Relaxed structures from a DFT study of these cases:
- the reaction HfH3* + F* + H2(g) → HfH4* + HF(g) at a top Hf atom (originally bonded to already come out onto the surface, 6.3 Å from its site, and has 6 F) on fluorinated monoclinic HfO2(-111), with 18.3 F per nm²
- the reaction HfH4* → Hf vacancy + HfH4(g) at a top Hf atom (originally bonded to already come out onto the surface, 6.3 Å from its site, and has 6 F) on fluorinated monoclinic HfO2(-111), with 18.3 F per nm²
- the reaction Hf* + 4 F* → Hf vacancy + HfF4(g) at a top Hf atom (originally bonded to already come out onto the surface, 6.3 Å from its site, and has 6 F) on fluorinated monoclinic HfO2(-111), with 18.3 F per nm²
- the reaction Hf* + 4 F* + 4 H2(g) → Hf vacancy + HfH4(g) + 4 HF(g) at a top Hf atom (originally bonded to already come out onto the surface, 6.3 Å from its site, and has 6 F) on fluorinated monoclinic HfO2(-111), with 18.3 F per nm²
- the reaction HfH3* + F* + SiH4(g) → HfH4* + SiH3F(g) at a top Hf atom (originally bonded to already come out onto the surface, 6.3 Å from its site, and has 6 F) on fluorinated monoclinic HfO2(-111), with 18.3 F per nm²
- the reaction Hf* + 4 F* + 4 SiH4(g) → Hf vacancy + HfH4(g) + 4 SiH3F(g) at a top Hf atom (originally bonded to already come out onto the surface, 6.3 Å from its site, and has 6 F) on fluorinated monoclinic HfO2(-111), with 18.3 F per nm²
- a top Hf atom (originally bonded to already come out onto the surface, 6.3 Å from its site, and has 6 F) carrying 3 H (the surface has 3 F fewer) on fluorinated monoclinic HfO2(-111), with 18.3 F per nm²
- a top Hf atom (originally bonded to already come out onto the surface, 6.3 Å from its site, and has 6 F) carrying 4 H (the surface has 4 F fewer) on fluorinated monoclinic HfO2(-111), with 18.3 F per nm²

They can include metastable forms and reference structures, such as a clean host or a free molecule. Learned potentials proposed many of the starting structures, and made any amorphous part.

A slab (44 F, 4 H, 36 Hf and 48 O atoms), relaxed in r2SCAN+rVV10 with the first 48 atoms held:
132
Lattice="11.8704 0 0 -4.9449 11.0328 0 0 0 30" pbc="T T F"
F 9.338 1.95 6.002
F 3.736 5.632 6
F -1.868 9.308 6
F 6.496 1.331 6.55
F 0.893 5.012 6.549
F 7.156 8.689 6.55
F 2.478 2.904 6.79
F 8.741 6.584 6.793
F 3.136 10.257 6.793
F -0.059 2.375 6.91
F 6.208 6.051 6.912
F 0.603 9.726 6.913
F 7.902 3.656 7.112
F 2.297 7.333 7.113
F -3.308 11.009 7.113
F 10.588 0.273 7.436
F 4.982 3.952 7.436
F -0.624 7.63 7.437
O 4.238 0.622 7.831
Hf 9.644 2.478 7.787
O -1.368 4.301 7.831
Hf 4.039 6.155 7.787
O 4.898 7.978 7.832
Hf -1.566 9.832 7.787
Hf 6.326 0.195 8.047
Hf 0.721 3.875 8.045
Hf 6.986 7.552 8.046
Hf 3.796 2.488 8.232
Hf -1.809 6.166 8.234
Hf 4.457 9.844 8.233
F 8.348 0.873 8.5
F 2.743 4.551 8.499
F -2.862 8.229 8.502
Hf 0.484 0.349 8.714
Hf 6.749 4.027 8.713
Hf 1.143 7.705 8.713
F 1.806 2.053 8.871
O 5.873 2.157 8.941
F 8.072 5.729 8.873
O 0.267 5.835 8.941
F 2.467 9.407 8.875
O 6.533 9.512 8.942
O -0.677 2.062 9.205
O 5.588 5.74 9.205
O -0.017 9.419 9.206
O 8.494 3.226 9.455
O 2.889 6.904 9.455
O -2.716 10.583 9.456
O 3.782 2.9 10.208
O -1.78 6.593 10.165
O 4.48 10.301 10.155
O 6.578 0.213 10.481
O 1.019 3.844 10.533
O 7.275 7.551 10.458
O 0.224 0.273 10.792
O 6.475 3.935 10.82
O 0.873 7.619 10.818
Hf 5.463 2.003 11.137
Hf -0.065 5.648 11.112
Hf 6.145 9.314 11.06
Hf -0.285 2.307 11.24
O 4.878 7.764 11.18
O 4.19 0.42 11.312
O -1.377 4.09 11.274
Hf 5.976 5.988 11.297
Hf 0.384 9.671 11.304
Hf 8.538 3.502 11.507
Hf 2.934 7.144 11.524
Hf -2.676 10.838 11.485
O 9.651 1.691 11.578
O 4.043 5.349 11.557
O -1.574 9.056 11.593
Hf 8.345 0.123 11.697
Hf -2.858 7.454 11.692
Hf 2.775 3.801 11.852
O 8.028 5.549 11.99
O 2.425 9.235 11.976
O 1.736 1.809 12.117
O 7.227 1.903 12.314
O 1.673 5.598 12.301
O -3.977 9.276 12.26
O -1.181 6.531 12.615
O 5.109 10.169 12.61
O 4.457 2.826 12.757
F -0.274 2.582 13.321
O 5.981 6.262 13.35
O 0.512 10.033 13.356
O 3.475 7.576 13.518
O 8.709 3.66 13.554
O -3.248 7.335 13.845
O -2.332 10.939 13.763
O 8.087 0.033 13.856
F 0.829 7.49 13.948
O 2.295 3.624 13.996
Hf 7.664 5.367 14.117
Hf 2.226 9.104 14.106
O 0.177 0.076 14.184
Hf 1.408 1.691 14.193
F -0.067 4.993 14.293
Hf -3.534 9.324 14.421
Hf 7.737 2.12 14.492
Hf 5.153 10.71 14.542
H 9.797 1.653 14.649
O 6.442 3.742 14.616
Hf -1.195 6.855 14.573
F 6.224 8.735 14.622
F 5.714 1.305 14.838
Hf 4.461 3.364 14.831
O -1.506 8.818 14.93
O 3.914 5.27 14.994
Hf 1.784 5.496 15.005
Hf 4.835 7.046 15.039
Hf -0.607 10.651 15.015
F 3.228 1.63 15.294
F 9.357 5.564 15.412
F 3.962 9.254 15.401
F 6.722 6.241 15.711
F 2.55 7.28 15.729
F 1.175 9.73 15.743
F 0.298 2.195 15.85
H 8.66 3.168 15.85
H 8.334 1.157 16.126
F 0.136 6.547 16.079
F -3.762 9.588 16.285
F 10.653 0.172 16.455
F 1.779 4.453 16.553
Hf 10.114 2.209 16.662
F 4.744 3.103 16.69
F 4.882 7.397 16.9
F -0.942 10.759 16.868
F -1.246 3.894 17.329
H 9.493 1.625 18.25

A molecule (4 H and 1 Hf atoms), relaxed in r2SCAN+rVV10:
5
pbc="F F F"
Hf -0.002 -0.001 -0.001
H -0.626 1.086 -1.326
H 0.178 0.961 1.54
H 1.622 -0.673 -0.49
H -1.172 -1.373 0.278
